Relaxed surfaces of Ta3Ni13Ti2Te2 (P-4m2)

Miller indices refer to the conventional cell with roughly a = 3.7 Å, c = 21.8 Å. A slab's termination, or an adsorbate's site, needn't be the most stable one. Unless it was free, the lattice is the bulk crystal's, which may come from another functional.

A (001) slab (13 Ni, 3 Ta, 2 Te and 2 Ti atoms), relaxed in RPBE:
20
Lattice="3.6299 0 0 0 3.6299 0 0 0 33.8088" pbc="T T F"
Te 1.815 0 7.353
Ni 1.815 1.815 9.255
Ti 0 0 9.416
Ni 1.815 0 11.213
Ni 0 1.815 11.174
Ni 0 0 13.104
Ta 1.815 1.815 13.091
Ni 1.815 0 15.004
Ni 0 1.815 14.999
Ta 0 0 16.904
Ni 1.815 1.815 16.904
Ni 1.815 0 18.809
Ni 0 1.815 18.805
Ni 0 0 20.705
Ta 1.815 1.815 20.718
Ni 1.815 0 22.635
Ni 0 1.815 22.596
Ti 0 0 24.393
Ni 1.815 1.815 24.554
Te 0 1.815 26.455

A (001) slab with H added as an adsorbate (1 H, 26 Ni, 6 Ta, 4 Te and 4 Ti atoms), relaxed in RPBE with the first 34 atoms held:
41
Lattice="3.6299 3.6299 0 -3.6299 3.6299 0 0 0 33.8088" pbc="T T F"
Te -1.815 3.63 6.103
Te 1.815 3.63 6.103
Ni -1.815 1.815 8.005
Ni 1.815 1.815 8.005
Ti 0 0 8.166
Ti 0 3.63 8.166
Ni 0 1.815 9.924
Ni 0 5.445 9.924
Ni -1.815 3.63 9.963
Ni 1.815 3.63 9.963
Ta -1.815 1.815 11.841
Ta 1.815 1.815 11.841
Ni 0 0 11.854
Ni 0 3.63 11.854
Ni 0 1.815 13.749
Ni 0 5.445 13.749
Ni -1.815 3.63 13.754
Ni 1.815 3.63 13.754
Ta 0 0 15.654
Ni -1.815 1.815 15.654
Ni 1.815 1.815 15.654
Ta 0 3.63 15.654
Ni 0 1.815 17.555
Ni -1.815 3.63 17.559
Ni 1.815 3.63 17.559
Ni 0 5.445 17.555
Ni 0 0 19.455
Ta -1.815 1.815 19.468
Ta 1.815 1.815 19.468
Ni 0 3.63 19.455
Ni 0 1.815 21.346
Ni 0 5.445 21.346
Ni -1.815 3.63 21.385
Ni 1.815 3.63 21.385
Ti 0.127 3.63 23.173
Ti 3.503 3.63 23.173
H -1.815 3.63 23.268
Ni -1.815 1.882 23.351
Ni -1.815 5.378 23.351
Te 0 1.815 25.236
Te 0 5.445 25.236

A (001) slab with S added as an adsorbate (26 Ni, 1 S, 6 Ta, 4 Te and 4 Ti atoms), relaxed in RPBE with the first 34 atoms held:
41
Lattice="3.6299 3.6299 0 -3.6299 3.6299 0 0 0 33.8088" pbc="T T F"
Te -1.815 3.63 6.103
Te 1.815 3.63 6.103
Ni -1.815 1.815 8.005
Ni 1.815 1.815 8.005
Ti 0 0 8.166
Ti 0 3.63 8.166
Ni 0 1.815 9.924
Ni 0 5.445 9.924
Ni -1.815 3.63 9.963
Ni 1.815 3.63 9.963
Ta -1.815 1.815 11.841
Ta 1.815 1.815 11.841
Ni 0 0 11.854
Ni 0 3.63 11.854
Ni 0 1.815 13.749
Ni 0 5.445 13.749
Ni -1.815 3.63 13.754
Ni 1.815 3.63 13.754
Ta 0 0 15.654
Ni -1.815 1.815 15.654
Ni 1.815 1.815 15.654
Ta 0 3.63 15.654
Ni 0 1.815 17.555
Ni -1.815 3.63 17.559
Ni 1.815 3.63 17.559
Ni 0 5.445 17.555
Ni 0 0 19.455
Ta -1.815 1.815 19.468
Ta 1.815 1.815 19.468
Ni 0 3.63 19.455
Ni 0 1.815 21.346
Ni 0 5.445 21.346
Ni -1.815 3.63 21.385
Ni 1.815 3.63 21.385
Ni 1.815 1.815 23.081
Ti 0 0 23.212
Ti 0 3.63 23.212
Ni -1.815 1.815 23.338
Te 0.056 1.815 25.323
Te -0.056 5.445 25.323
S -1.815 1.815 27.041

A (001) slab with S added as an adsorbate (26 Ni, 1 S, 6 Ta, 4 Te and 4 Ti atoms), relaxed in RPBE with the first 34 atoms held:
41
Lattice="3.6299 3.6299 0 -3.6299 3.6299 0 0 0 33.8088" pbc="T T F"
Te -1.815 3.63 6.103
Te 1.815 3.63 6.103
Ni -1.815 1.815 8.005
Ni 1.815 1.815 8.005
Ti 0 0 8.166
Ti 0 3.63 8.166
Ni 0 1.815 9.924
Ni 0 5.445 9.924
Ni -1.815 3.63 9.963
Ni 1.815 3.63 9.963
Ta -1.815 1.815 11.841
Ta 1.815 1.815 11.841
Ni 0 0 11.854
Ni 0 3.63 11.854
Ni 0 1.815 13.749
Ni 0 5.445 13.749
Ni -1.815 3.63 13.754
Ni 1.815 3.63 13.754
Ta 0 0 15.654
Ni -1.815 1.815 15.654
Ni 1.815 1.815 15.654
Ta 0 3.63 15.654
Ni 0 1.815 17.555
Ni -1.815 3.63 17.559
Ni 1.815 3.63 17.559
Ni 0 5.445 17.555
Ni 0 0 19.455
Ta -1.815 1.815 19.468
Ta 1.815 1.815 19.468
Ni 0 3.63 19.455
Ni 0 1.815 21.346
Ni 0 5.445 21.346
Ni -1.815 3.63 21.385
Ni 1.815 3.63 21.385
Ti 0 0.012 23.142
Ti 0 3.618 23.141
Ni -1.776 5.445 23.286
Ni 1.776 5.445 23.285
Te 0.001 1.814 25.197
Te 0 5.443 25.209
S 0.003 1.821 27.483
